Relaxed structures from a DFT study of these cases:
- the reaction O-H* + Ru(EtCp)2 → O-Ru(EtCp)* + EtCpH (Ru(EtCp)2 = bis(ethylcyclopentadienyl)ruthenium) at a full inhibitor layer of butanethiol (bound by BuSH + OH* → C4H9S* + H2O; 3.0 per nm²), less one molecule per cell, on hydroxylated monoclinic ZrO2(-111), with 4.5 bridging OH per nm²
- bis(ethylcyclopentadienyl)ruthenium adsorbed on a full inhibitor layer of butanethiol (bound by BuSH + OH* → C4H9S* + H2O; 3.0 per nm²), less one molecule per cell, on hydroxylated monoclinic ZrO2(-111), with 4.5 bridging OH per nm²
- the reaction [C4H9S]* + Ru(EtCp)2 → EtCp* + [C4H9S]Ru(EtCp)* (Ru(EtCp)2 = bis(ethylcyclopentadienyl)ruthenium) at a full inhibitor layer of butanethiol (bound by BuSH + OH* → C4H9S* + H2O; 3.0 per nm²), less one molecule per cell, on hydroxylated monoclinic ZrO2(-111), with 4.5 bridging OH per nm²
- the reaction [C4H9S]* + Ru(EtCp)2 → EtCp* + [C4H9S]Ru(EtCp) (Ru(EtCp)2 = bis(ethylcyclopentadienyl)ruthenium) at a full inhibitor layer of butanethiol (bound by BuSH + OH* → C4H9S* + H2O; 3.0 per nm²) on hydroxylated monoclinic ZrO2(-111), with 4.5 bridging OH per nm²
- the reaction O-H* + Ru(EtCp)2 → O-Ru(EtCp)* + EtCpH (Ru(EtCp)2 = bis(ethylcyclopentadienyl)ruthenium) at a full inhibitor layer of butanethiol (bound by BuSH + OH* → C4H9S* + H2O; 3.0 per nm²) on hydroxylated monoclinic ZrO2(-111), with 4.5 bridging OH per nm²
- bis(ethylcyclopentadienyl)ruthenium adsorbed on a full inhibitor layer of butanethiol (bound by BuSH + OH* → C4H9S* + H2O; 3.0 per nm²) on hydroxylated monoclinic ZrO2(-111), with 4.5 bridging OH per nm²

They can include metastable forms and reference structures, such as a clean host or a free molecule. Learned potentials proposed many of the starting structures, and made any amorphous part.

A slab (C12H36O75S3Zr36), relaxed in r2SCAN+rVV10 with the first 45 atoms held:
162
Lattice="11.9703 0 0 -4.9808 11.1149 0 0 0 27.5" pbc="T T F"
H 0.136 2.003 6.001
H 6.455 5.707 6.001
H 0.808 9.414 6
H 7.439 2.711 6.131
H 1.79 6.416 6.131
H -3.862 10.115 6.135
O -0.314 2.757 6.399
O 6.005 6.461 6.4
O 0.357 10.167 6.4
O 7.946 3.331 6.665
O 2.297 7.037 6.664
O -3.355 10.739 6.665
O 10.665 0.424 7.316
O 5.014 4.129 7.315
O -0.636 7.834 7.316
O 4.149 0.677 7.63
O 8.146 0.699 7.563
Zr 9.684 2.355 7.648
O -1.501 4.382 7.631
O 2.496 4.404 7.561
Zr 4.033 6.059 7.648
O -3.155 8.109 7.562
O 4.819 8.087 7.63
Zr -1.617 9.764 7.647
Zr 3.741 2.632 8.046
Zr -1.91 6.337 8.046
Zr 4.411 10.042 8.046
Zr 6.226 0.108 8.101
Zr 0.575 3.813 8.1
Zr 6.894 7.518 8.101
O 1.751 2.014 8.175
O 8.07 5.719 8.178
O 2.42 9.424 8.178
Zr 0.501 0.4 8.405
Zr 6.821 4.106 8.405
Zr 1.17 7.811 8.405
O 5.89 2.14 8.743
O 0.24 5.845 8.743
O 6.559 9.55 8.743
O -0.659 2.231 9.026
O 5.661 5.936 9.027
O 0.01 9.641 9.027
O 8.57 3.07 9.241
O 2.919 6.775 9.241
O -2.731 10.48 9.241
O 3.797 3.01 9.986
O -1.855 6.712 9.987
O 4.465 10.417 9.989
O 6.684 0.189 10.316
O 1.032 3.894 10.313
O 7.351 7.599 10.317
O 0.243 0.314 10.544
O 6.562 4.019 10.544
O 0.913 7.724 10.544
Zr 5.561 2.029 10.845
Zr -0.09 5.732 10.84
Zr 6.227 9.441 10.845
O 4.247 0.465 11.03
O -1.404 4.167 11.036
O 4.916 7.872 11.034
Zr -0.278 2.332 11.172
Zr 6.041 6.037 11.168
Zr 0.393 9.744 11.17
Zr 8.62 3.547 11.267
Zr 2.969 7.259 11.267
Zr -2.679 10.964 11.264
O 9.741 1.724 11.418
O 4.088 5.434 11.419
O -1.561 9.139 11.419
Zr 8.424 0.154 11.586
Zr 2.774 3.86 11.577
Zr -2.877 7.566 11.578
O 1.788 1.865 11.886
O 8.106 5.565 11.888
O 2.457 9.273 11.891
O 7.301 1.993 12.098
O 1.647 5.7 12.097
O -3.999 9.406 12.096
O 4.55 2.911 12.434
O -1.096 6.611 12.433
O 5.219 10.308 12.443
O -0.216 2.813 13.187
O 6.101 6.515 13.188
O 0.464 10.233 13.181
O 8.962 3.646 13.448
O 3.31 7.357 13.447
O -2.326 11.07 13.446
O 8.096 0.042 13.682
O 2.442 3.751 13.675
O -3.216 7.454 13.67
Zr 1.52 1.775 14.041
Zr 7.841 5.473 14.038
Zr 2.19 9.19 14.048
O 0.27 0.17 14.293
Zr 7.747 2.055 14.33
Zr 2.103 5.761 14.309
Zr -3.55 9.469 14.303
Zr 4.586 3.276 14.377
O 6.589 3.876 14.351
Zr -1.06 6.981 14.369
O 0.942 7.578 14.36
Zr 5.258 10.686 14.387
O 5.792 1.486 14.727
O -1.477 8.951 14.749
O 9.832 1.544 14.763
Zr -1.306 3.584 14.776
O 0.16 5.189 14.797
O 4.179 5.255 14.769
Zr 5.02 7.289 14.772
O 6.488 8.899 14.799
Zr -0.633 11.011 14.764
O 3.31 1.786 15.132
O -2.33 5.483 15.1
O 3.995 9.166 15.107
O 0.415 2.619 15.738
O 6.739 6.335 15.738
O 1.08 10.075 15.719
H 0.92 3.201 16.315
H 7.25 6.885 16.341
H 0.94 9.497 16.475
S 8.732 2.849 16.671
S 3.035 6.525 16.676
S -2.552 10.228 16.671
H 11.584 0.271 16.783
H 6.994 4.484 17.089
H 1.014 7.731 17.104
H 1.776 1.314 17.366
H 9.141 5.698 17.451
H 2.457 8.692 17.529
H 4.593 9.877 17.469
C 1.993 7.703 17.598
C 1.537 0.314 17.726
C 7.794 4.046 17.687
H 6.985 9.077 17.677
C 0.03 0.105 17.784
C 8.682 5.136 18.271
C 6.59 9.865 18.328
H -0.402 0.901 18.404
C 5.077 9.731 18.44
H 7.337 3.462 18.49
H 1.968 0.206 18.725
H 7.073 6.521 18.661
H 9.508 4.673 18.825
H 4.79 8.739 18.796
H -2.776 7.83 18.912
H 1.377 6.304 19.107
C 1.801 7.313 19.055
H 4.664 10.474 19.127
C 7.928 6.088 19.195
H -0.075 8.346 19.262
H 7.052 9.708 19.308
H 2.776 7.266 19.552
C -3.145 7.199 19.726
H 1.322 9.302 19.72
C 0.889 8.297 19.782
H 7.501 5.521 20.029
H -2.278 6.782 20.245
H 8.295 7.844 20.429
C 0.666 7.921 21.24
H 0.221 6.927 21.323
H -0.001 8.626 21.738
H 1.61 7.906 21.789

A slab (C12H36O75S3Zr36), relaxed in r2SCAN+rVV10 with the first 45 atoms held:
162
Lattice="11.9703 0 0 -4.9808 11.1149 0 0 0 27.5" pbc="T T F"
H 0.136 2.003 6.001
H 6.455 5.707 6.001
H 0.808 9.414 6
H 7.439 2.711 6.131
H 1.79 6.416 6.131
H -3.862 10.115 6.135
O -0.314 2.757 6.399
O 6.005 6.461 6.4
O 0.357 10.167 6.4
O 7.946 3.331 6.665
O 2.297 7.037 6.664
O -3.355 10.739 6.665
O 10.665 0.424 7.316
O 5.014 4.129 7.315
O -0.636 7.834 7.316
O 4.149 0.677 7.63
O 8.146 0.699 7.563
Zr 9.684 2.355 7.648
O -1.501 4.382 7.631
O 2.496 4.404 7.561
Zr 4.033 6.059 7.648
O -3.155 8.109 7.562
O 4.819 8.087 7.63
Zr -1.617 9.764 7.647
Zr 3.741 2.632 8.046
Zr -1.91 6.337 8.046
Zr 4.411 10.042 8.046
Zr 6.226 0.108 8.101
Zr 0.575 3.813 8.1
Zr 6.894 7.518 8.101
O 1.751 2.014 8.175
O 8.07 5.719 8.178
O 2.42 9.424 8.178
Zr 0.501 0.4 8.405
Zr 6.821 4.106 8.405
Zr 1.17 7.811 8.405
O 5.89 2.14 8.743
O 0.24 5.845 8.743
O 6.559 9.55 8.743
O -0.659 2.231 9.026
O 5.661 5.936 9.027
O 0.01 9.641 9.027
O 8.57 3.07 9.241
O 2.919 6.775 9.241
O -2.731 10.48 9.241
O 3.797 3.009 9.988
O -1.855 6.713 9.986
O 4.466 10.418 9.989
O 6.683 0.19 10.317
O 1.032 3.891 10.314
O 7.351 7.599 10.315
O 0.244 0.316 10.543
O 6.563 4.019 10.544
O 0.913 7.725 10.544
Zr 5.56 2.029 10.846
Zr -0.089 5.732 10.841
Zr 6.228 9.44 10.845
O 4.247 0.464 11.03
O -1.403 4.167 11.034
O 4.917 7.873 11.034
Zr -0.278 2.333 11.171
Zr 6.043 6.038 11.17
Zr 0.394 9.744 11.17
Zr 8.62 3.551 11.267
Zr 2.97 7.256 11.266
Zr -2.679 10.963 11.265
O 9.739 1.728 11.417
O 4.092 5.431 11.421
O -1.56 9.138 11.418
Zr 8.426 0.156 11.584
Zr 2.775 3.859 11.581
Zr -2.876 7.566 11.578
O 1.787 1.865 11.89
O 8.105 5.568 11.889
O 2.461 9.273 11.888
O 7.3 1.995 12.099
O 1.651 5.697 12.087
O -3.999 9.407 12.093
O 4.551 2.902 12.443
O -1.102 6.606 12.43
O 5.227 10.32 12.443
O -0.218 2.806 13.19
O 6.103 6.52 13.188
O 0.463 10.237 13.181
O 8.967 3.653 13.446
O 3.323 7.357 13.446
O -2.335 11.069 13.445
O 8.096 0.046 13.681
O 2.444 3.751 13.68
O -3.211 7.454 13.675
Zr 1.523 1.772 14.044
Zr 7.842 5.477 14.042
Zr 2.198 9.183 14.039
Zr 7.751 2.062 14.318
O 6.587 3.877 14.326
Zr 2.099 5.762 14.314
O 0.94 7.581 14.302
Zr -3.545 9.465 14.309
O 0.275 0.172 14.357
Zr 4.587 3.281 14.386
Zr -1.057 6.984 14.368
Zr 5.263 10.689 14.387
O -1.455 8.961 14.723
O 5.808 1.493 14.794
O 9.829 1.551 14.768
Zr -1.305 3.588 14.776
O 0.155 5.193 14.784
O 4.182 5.26 14.776
Zr 5.017 7.289 14.769
O 6.48 8.89 14.772
Zr -0.629 11.002 14.767
O 3.317 1.774 15.12
O -2.329 5.483 15.104
O 3.994 9.182 15.118
O 0.422 2.644 15.745
O 6.72 6.324 15.737
O 1.088 10.034 15.721
H 0.935 3.243 16.298
H 7.216 6.838 16.383
H 1.587 10.556 16.357
S 8.704 2.847 16.676
S 2.939 6.502 16.68
S -2.568 10.18 16.658
H 1.018 7.95 16.921
H 1.057 1.014 17.115
H 6.84 4.321 17.098
H 6.542 10.126 17.223
H 8.829 5.802 17.311
C 1.783 7.577 17.605
H 3.033 9.318 17.55
C 1.332 0.126 17.681
C 7.706 4.01 17.684
C 7.071 10.485 18.117
C 8.468 5.235 18.174
H 1.296 6.933 18.342
C 2.47 8.743 18.295
H 0.647 9.892 18.357
H 7.349 3.423 18.535
H -1.602 4.305 18.547
H 5.636 8.094 18.466
H 11.374 0.072 18.618
H 1.915 0.436 18.552
H 8.087 8.643 18.554
H 7.535 0.4 18.693
H 7.756 5.877 18.711
H -1.298 6.817 18.665
H 3.213 8.363 19.003
C 7.352 9.299 19.032
C 1.482 9.651 19.025
C 9.657 4.945 19.08
C 6.095 8.511 19.368
C -1.626 6.228 19.527
C 2.139 10.933 19.523
H 5.347 9.15 19.844
H 1.041 9.105 19.866
H 9.325 4.37 19.953
H 6.305 7.681 20.046
H -4.146 9.664 19.951
H 6.411 0.455 20.055
H -0.75 6.025 20.146
H -2.306 6.858 20.106
H 2.965 10.712 20.204

A slab (C26H54O75RuS3Zr36), relaxed in r2SCAN+rVV10 with the first 45 atoms held:
195
Lattice="11.9703 0 0 -4.9808 11.1149 0 0 0 32.5" pbc="T T F"
H 0.136 2.003 6.001
H 6.455 5.707 6.001
H 0.808 9.414 6
H 7.439 2.711 6.131
H 1.79 6.416 6.131
H -3.862 10.115 6.135
O -0.314 2.757 6.399
O 6.005 6.461 6.4
O 0.357 10.167 6.4
O 7.946 3.331 6.665
O 2.297 7.037 6.664
O -3.355 10.739 6.665
O 10.665 0.424 7.316
O 5.014 4.129 7.315
O -0.636 7.834 7.316
O 4.149 0.677 7.63
O 8.146 0.699 7.563
Zr 9.684 2.355 7.648
O -1.501 4.382 7.631
O 2.496 4.404 7.561
Zr 4.033 6.059 7.648
O -3.155 8.109 7.562
O 4.819 8.087 7.63
Zr -1.617 9.764 7.648
Zr 3.741 2.632 8.046
Zr -1.91 6.337 8.046
Zr 4.411 10.042 8.046
Zr 6.226 0.108 8.101
Zr 0.575 3.813 8.1
Zr 6.894 7.518 8.101
O 1.751 2.014 8.175
O 8.07 5.719 8.178
O 2.42 9.424 8.178
Zr 0.501 0.4 8.405
Zr 6.821 4.106 8.405
Zr 1.17 7.811 8.405
O 5.89 2.14 8.743
O 0.24 5.845 8.743
O 6.559 9.55 8.743
O -0.659 2.231 9.026
O 5.661 5.936 9.027
O 0.01 9.641 9.027
O 8.57 3.07 9.241
O 2.919 6.775 9.241
O -2.731 10.48 9.241
O 3.782 3.007 9.984
O -1.859 6.681 9.998
O 4.466 10.419 9.983
O 6.671 0.176 10.296
O 1.023 3.893 10.337
O 7.35 7.587 10.31
O 0.246 0.322 10.541
O 6.564 4.029 10.543
O 0.915 7.716 10.537
Zr 5.546 2.03 10.843
Zr -0.096 5.739 10.863
Zr 6.228 9.444 10.853
O 4.251 0.458 11.074
O -1.384 4.163 11.125
O 4.925 7.883 11.064
Zr 0.408 9.724 11.128
Zr -0.281 2.335 11.201
Zr 6.054 6.036 11.173
Zr -2.68 10.918 11.239
Zr 8.611 3.557 11.29
Zr 2.979 7.261 11.26
O 9.747 1.746 11.43
O 4.083 5.445 11.393
O -1.56 9.121 11.378
Zr 8.427 0.164 11.561
Zr 2.786 3.879 11.587
Zr -2.879 7.557 11.593
O 1.813 1.833 11.873
O 8.118 5.572 11.901
O 2.474 9.273 11.87
O 7.295 1.991 12.035
O 1.658 5.709 12.113
O -4.009 9.386 12.072
O 4.54 2.971 12.416
O 5.256 10.402 12.434
O -1.079 6.655 12.461
O 0.441 10.111 13.141
O 6.084 6.44 13.193
O -0.157 2.686 13.307
O 3.312 7.372 13.444
O -2.381 10.988 13.43
O 8.882 3.641 13.491
O 8.079 0.037 13.633
O 2.421 3.701 13.704
O -3.191 7.452 13.696
Zr 1.58 1.677 13.946
Zr 2.211 9.181 14.04
Zr 7.819 5.449 14.071
Zr 7.706 2.041 14.295
Zr 2.09 5.788 14.314
O 5.686 1.437 14.402
Zr 4.549 3.25 14.384
O 6.542 3.866 14.412
Zr -1.083 6.99 14.422
O 0.928 7.617 14.403
Zr -3.599 9.421 14.385
Zr 5.227 10.745 14.394
O 0.292 0.202 14.551
O 6.395 8.885 14.586
Zr -0.573 10.955 14.641
O 0.166 5.217 14.682
O 4.128 5.234 14.783
Zr 5.019 7.301 14.767
O 9.699 1.577 14.892
Zr -1.246 3.589 14.897
O -1.511 9.012 14.931
O 3.276 1.659 15.144
O 3.99 9.234 15.119
O -2.348 5.468 15.166
O 1.11 10.178 15.699
O 6.748 6.37 15.75
H 1.628 10.871 16.161
H 7.303 6.978 16.267
O -0.508 3.157 16.567
H 2.429 3.552 16.567
S 3.111 6.705 16.637
S 7.496 1.946 16.834
H 5.907 3.741 16.757
H 5.071 2.16 16.922
S -3.473 9.334 16.931
H 6.299 10.357 16.906
H 1.311 8.221 17.16
H 2.882 9.001 17.239
C 5.918 2.77 17.268
H 1.548 1.119 17.406
H 9.4 3.971 17.421
H 5.697 8.038 17.503
C 2.334 8.099 17.52
C 2.251 3.258 17.587
C 6.897 9.832 17.66
H -0.974 6.113 17.78
C 1.776 1.967 18.036
C 6.093 8.699 18.283
C 9.641 4.362 18.404
C -1.124 5.269 18.441
H 7.126 10.577 18.423
Ru 0.291 3.525 18.521
C 2.413 4.089 18.715
H 2.763 5.109 18.691
H 9.701 1.266 18.846
C 5.782 2.995 18.768
H 8.727 4.857 18.781
H 7.767 7.464 18.789
H 5.211 9.137 18.772
H 4.922 3.65 18.944
C 2.36 7.933 19.029
H 6.662 3.54 19.126
H 5.638 6.098 19.051
H 4.686 1.213 19.215
H 6.423 1.024 19.332
H 1.714 7.099 19.325
C 6.875 7.858 19.285
C 1.649 2.005 19.447
H 8.357 2.166 19.427
C 10.134 3.289 19.358
H 3.372 7.671 19.353
H 0.904 9.477 19.404
H 2.563 10.033 19.406
H -2.469 10.469 19.453
C 5.601 1.71 19.559
C 9.42 1.997 19.611
C -0.499 5.142 19.697
C 1.915 9.21 19.733
C 2.018 3.331 19.857
C 6.058 6.708 19.856
H 0.334 0.445 20.06
H 7.242 8.504 20.092
H 0.202 5.827 20.152
C -0.942 3.899 20.261
C 1.281 0.89 20.373
C -2.623 10.92 20.435
H 6.67 6.057 20.485
H 5.226 7.07 20.467
H 3.307 0.219 20.777
H 2.011 3.683 20.879
C 9.599 1.416 21.007
H 9.033 0.487 21.106
C 5.533 1.964 21.058
H -2.916 10.128 21.128
H 10.642 1.193 21.236
H -0.616 3.492 21.208
C 1.957 9.091 21.25
H 4.703 2.632 21.305
H 1.112 1.307 21.37
H 6.453 2.438 21.411
H 5.398 1.04 21.624
H 1.276 8.311 21.602
H 2.962 8.832 21.593
H 1.67 10.025 21.736
H 9.235 2.109 21.769

A slab (C19H44O75RuS3Zr36), relaxed in r2SCAN+rVV10 with the first 45 atoms held:
178
Lattice="11.9703 0 0 -4.9808 11.1149 0 0 0 32.5" pbc="T T F"
H 0.136 2.003 6.001
H 6.455 5.707 6.001
H 0.808 9.414 6
H 7.439 2.711 6.131
H 1.79 6.416 6.131
H -3.862 10.115 6.135
O -0.314 2.757 6.399
O 6.005 6.461 6.4
O 0.357 10.167 6.4
O 7.946 3.331 6.665
O 2.297 7.037 6.664
O -3.355 10.739 6.665
O 10.665 0.424 7.316
O 5.014 4.129 7.315
O -0.636 7.834 7.316
O 4.149 0.677 7.63
O 8.146 0.699 7.563
Zr 9.684 2.355 7.648
O -1.501 4.382 7.631
O 2.496 4.404 7.561
Zr 4.033 6.059 7.648
O -3.155 8.109 7.562
O 4.819 8.087 7.63
Zr -1.617 9.764 7.648
Zr 3.741 2.632 8.046
Zr -1.91 6.337 8.046
Zr 4.411 10.042 8.046
Zr 6.226 0.108 8.101
Zr 0.575 3.813 8.1
Zr 6.894 7.518 8.101
O 1.751 2.014 8.175
O 8.07 5.719 8.178
O 2.42 9.424 8.178
Zr 0.501 0.4 8.405
Zr 6.821 4.106 8.405
Zr 1.17 7.811 8.405
O 5.89 2.14 8.743
O 0.24 5.845 8.743
O 6.559 9.55 8.743
O -0.659 2.231 9.026
O 5.661 5.936 9.027
O 0.01 9.641 9.027
O 8.57 3.07 9.241
O 2.919 6.775 9.241
O -2.731 10.48 9.241
O 3.799 3.021 9.987
O -1.844 6.729 9.993
O 4.468 10.438 9.973
O 6.673 0.186 10.301
O 1.034 3.91 10.313
O 7.354 7.59 10.314
O 0.237 0.311 10.54
O 6.571 4.031 10.547
O 0.912 7.721 10.54
Zr 5.554 2.036 10.844
Zr 6.227 9.436 10.84
Zr -0.096 5.737 10.859
O 4.244 0.466 11.029
O -1.41 4.176 10.999
O 4.916 7.866 11.017
Zr -0.271 2.335 11.149
Zr 0.391 9.735 11.136
Zr 6.048 6.038 11.177
Zr 8.626 3.562 11.278
Zr 2.976 7.254 11.261
Zr -2.688 10.977 11.277
O 4.092 5.434 11.431
O -1.55 9.143 11.442
O 9.756 1.732 11.452
Zr 8.417 0.163 11.557
Zr 2.769 3.856 11.59
Zr -2.868 7.565 11.586
O 1.781 1.878 11.864
O 8.128 5.581 11.906
O 2.448 9.277 11.878
O 7.299 2 12.065
O 1.651 5.706 12.116
O -3.995 9.388 12.074
O 4.546 2.901 12.45
O 5.151 10.263 12.4
O -1.089 6.619 12.478
O -0.186 2.957 13.139
O 6.127 6.522 13.192
O 0.469 10.241 13.16
O 3.327 7.372 13.44
O 8.977 3.665 13.467
O -2.314 11.055 13.457
O 8.095 0.071 13.666
O 2.461 3.761 13.692
O -3.164 7.5 13.708
O 0.201 0.187 13.967
Zr 2.229 9.19 14.032
Zr 1.448 1.813 14.073
Zr 7.877 5.475 14.063
Zr 7.77 2.086 14.306
O 6.581 3.9 14.311
Zr 2.106 5.787 14.319
O 0.924 7.639 14.324
Zr -3.585 9.514 14.282
Zr 5.244 10.733 14.325
Zr 4.582 3.296 14.392
Zr -1.072 7.033 14.429
O 5.792 1.508 14.745
O 6.472 8.94 14.732
Zr -0.567 10.991 14.681
O 9.846 1.589 14.777
Zr -1.168 3.559 14.79
O 0.187 5.268 14.833
O 4.173 5.27 14.793
Zr 5.036 7.317 14.761
O -1.555 9.072 15.014
O 3.315 1.73 15.144
O -2.297 5.489 15.141
O 4.006 9.214 15.095
O 0.426 2.556 15.655
O 6.758 6.35 15.742
O 1.114 10.081 15.722
H 1.64 10.699 16.245
H 7.253 6.84 16.405
S 3.143 6.712 16.638
H 11.053 0.167 16.722
S 8.394 2.63 16.735
S -3.529 10.682 16.759
Ru 2.109 1.969 16.993
H 5.767 8.864 17.029
H 6.076 2.929 17.171
H 6.919 4.475 17.272
H 1.369 8.224 17.256
H 3.941 4.212 17.43
H 2.957 8.955 17.438
C 6.733 10.755 17.428
C 6.972 3.425 17.565
C 2.381 8.043 17.621
H 1.338 4.592 17.802
C 3.28 3.513 17.925
C 6.146 9.42 17.889
H 7.937 8.24 18.034
C 1.894 3.736 18.154
H 11.782 0.326 18.274
H 5.874 6.731 18.416
H 4.598 1.781 18.499
C 3.621 2.234 18.489
H 5.267 9.65 18.505
C 7.092 8.519 18.676
H -1.326 10.305 18.691
C 1.365 2.608 18.873
H 6.492 1.179 18.969
C 2.446 1.685 19.096
C 7.008 3.274 19.08
C 2.369 7.708 19.104
H 0.351 2.497 19.23
C 6.394 7.274 19.211
H 1.743 6.826 19.277
H 8.157 1.48 19.373
H 3.378 7.434 19.429
H 6.084 3.711 19.481
H 7.833 3.869 19.488
H 7.541 9.077 19.504
H 0.877 9.185 19.545
C 7.141 1.833 19.567
H 7.103 6.589 19.679
C -1.42 10.614 19.735
H -3.536 11.027 19.688
H 2.519 9.739 19.791
C 2.376 0.437 19.912
C 1.853 8.879 19.933
H 5.645 7.54 19.961
H -0.488 11.093 20.043
H -1.545 9.716 20.343
H 2.304 0.741 20.964
C 6.801 1.686 21.043
H 5.764 1.974 21.235
H 6.933 0.658 21.386
C 1.738 8.549 21.414
H 1.057 7.711 21.574
H 7.438 2.327 21.657
H 2.709 8.269 21.831
H 1.361 9.398 21.988

A slab (C12H36O75S3Zr36), relaxed in r2SCAN+rVV10 with the first 45 atoms held:
162
Lattice="11.9703 0 0 -4.9808 11.1149 0 0 0 27.5" pbc="T T F"
H 0.136 2.003 6.001
H 6.455 5.707 6.001
H 0.808 9.414 6
H 7.439 2.711 6.131
H 1.79 6.416 6.131
H -3.862 10.115 6.135
O -0.314 2.757 6.399
O 6.005 6.461 6.4
O 0.357 10.167 6.4
O 7.946 3.331 6.665
O 2.297 7.037 6.664
O -3.355 10.739 6.665
O 10.665 0.424 7.316
O 5.014 4.129 7.315
O -0.636 7.834 7.316
O 4.149 0.677 7.63
O 8.146 0.699 7.563
Zr 9.684 2.355 7.648
O -1.501 4.382 7.631
O 2.496 4.404 7.561
Zr 4.033 6.059 7.648
O -3.155 8.109 7.562
O 4.819 8.087 7.63
Zr -1.617 9.764 7.647
Zr 3.741 2.632 8.046
Zr -1.91 6.337 8.046
Zr 4.411 10.042 8.046
Zr 6.226 0.108 8.101
Zr 0.575 3.813 8.1
Zr 6.894 7.518 8.101
O 1.751 2.014 8.175
O 8.07 5.719 8.178
O 2.42 9.424 8.178
Zr 0.501 0.4 8.405
Zr 6.821 4.106 8.405
Zr 1.17 7.811 8.405
O 5.89 2.14 8.743
O 0.24 5.845 8.743
O 6.559 9.55 8.743
O -0.659 2.231 9.026
O 5.661 5.936 9.027
O 0.01 9.641 9.027
O 8.57 3.07 9.241
O 2.919 6.775 9.241
O -2.731 10.48 9.241
O 3.804 3.012 9.992
O -1.861 6.713 9.982
O 4.461 10.414 9.993
O 6.685 0.191 10.329
O 1.027 3.883 10.307
O 7.348 7.599 10.305
O 0.244 0.315 10.546
O 6.567 4.014 10.54
O 0.913 7.73 10.54
Zr -0.091 5.733 10.844
Zr 6.222 9.438 10.847
Zr 5.556 2.033 10.859
O 4.25 0.471 11.045
O 4.913 7.872 11.039
O -1.402 4.167 11.056
Zr 6.052 6.029 11.129
Zr -0.272 2.328 11.17
Zr 0.393 9.744 11.175
Zr 8.626 3.543 11.265
Zr 2.961 7.247 11.273
Zr -2.681 10.968 11.266
O 9.731 1.721 11.409
O 4.105 5.434 11.429
O -1.562 9.149 11.408
Zr 8.424 0.148 11.598
Zr 2.776 3.866 11.58
Zr -2.873 7.574 11.573
O 1.803 1.875 11.888
O 8.112 5.563 11.881
O 2.455 9.259 11.907
O 7.298 1.994 12.124
O 1.647 5.689 12.059
O -3.999 9.406 12.088
O -1.1 6.655 12.416
O 4.576 2.933 12.466
O 5.212 10.307 12.453
O 6.139 6.548 13.136
O -0.23 2.739 13.181
O 0.453 10.215 13.198
O -2.339 11.071 13.445
O 8.95 3.654 13.452
O 3.288 7.32 13.47
O 8.081 0.028 13.702
O 2.478 3.772 13.68
O -3.216 7.448 13.674
Zr 1.508 1.77 14.047
Zr 7.871 5.479 14.037
Zr 2.177 9.166 14.061
O 0.261 0.17 14.344
Zr 7.741 2.064 14.325
Zr -3.539 9.476 14.312
Zr 4.57 3.317 14.418
O 6.58 3.907 14.39
Zr 2.055 5.729 14.373
Zr -1.079 6.979 14.37
O 0.94 7.561 14.4
Zr 5.246 10.67 14.401
O 0.074 5.155 14.552
Zr 5.08 7.287 14.646
O 6.479 8.886 14.713
O -1.473 8.969 14.723
O 5.8 1.519 14.8
O 9.804 1.524 14.766
Zr -1.3 3.574 14.772
Zr -0.636 11.011 14.779
O 4.157 5.348 14.955
O 3.324 1.787 15.108
O -2.341 5.481 15.131
O 3.976 9.117 15.141
O 0.46 2.696 15.722
O 6.696 6.357 15.724
O 1.074 10.024 15.743
H 1.024 3.344 16.19
H 6.42 5.637 16.301
H 1.557 10.445 16.46
S -2.561 10.241 16.646
S 8.814 2.895 16.685
H -0.031 7.604 16.835
H 6.503 11.044 16.82
S 2.098 5.429 16.917
H -0.288 5.078 17.035
H 8.235 5.19 17.051
H 1.518 1.274 17.292
H 4.785 9.256 17.509
C 0.432 5.635 17.642
C 1.44 0.264 17.69
C 8.142 4.287 17.653
H 7.25 8.83 17.727
C -0.033 7.077 17.802
C 6.969 10.961 17.813
H 7.082 4.096 17.859
H -1.072 7.067 18.157
H 0.018 9.821 18.225
H 1.819 8.022 18.334
H 11.432 0.584 18.437
C 6.748 9.56 18.37
C 5.273 9.203 18.487
H 0.463 5.154 18.624
H 1.917 0.248 18.674
H -1.992 4.567 18.714
C 0.825 7.886 18.771
C 8.91 4.508 18.949
H 8.538 6.625 18.937
H 5.132 8.189 18.868
C 0.209 9.232 19.123
H 4.746 9.887 19.156
H 7.231 9.49 19.353
H 8.788 3.649 19.616
C 8.478 5.793 19.649
H -0.755 9.102 19.624
H 0.972 7.295 19.683
H 0.858 9.806 19.787
H 7.424 5.717 19.939
H -1.587 6.217 20.589
C -2.638 6.103 20.871
H -2.954 7.027 21.358
H 9.274 5.3 21.608
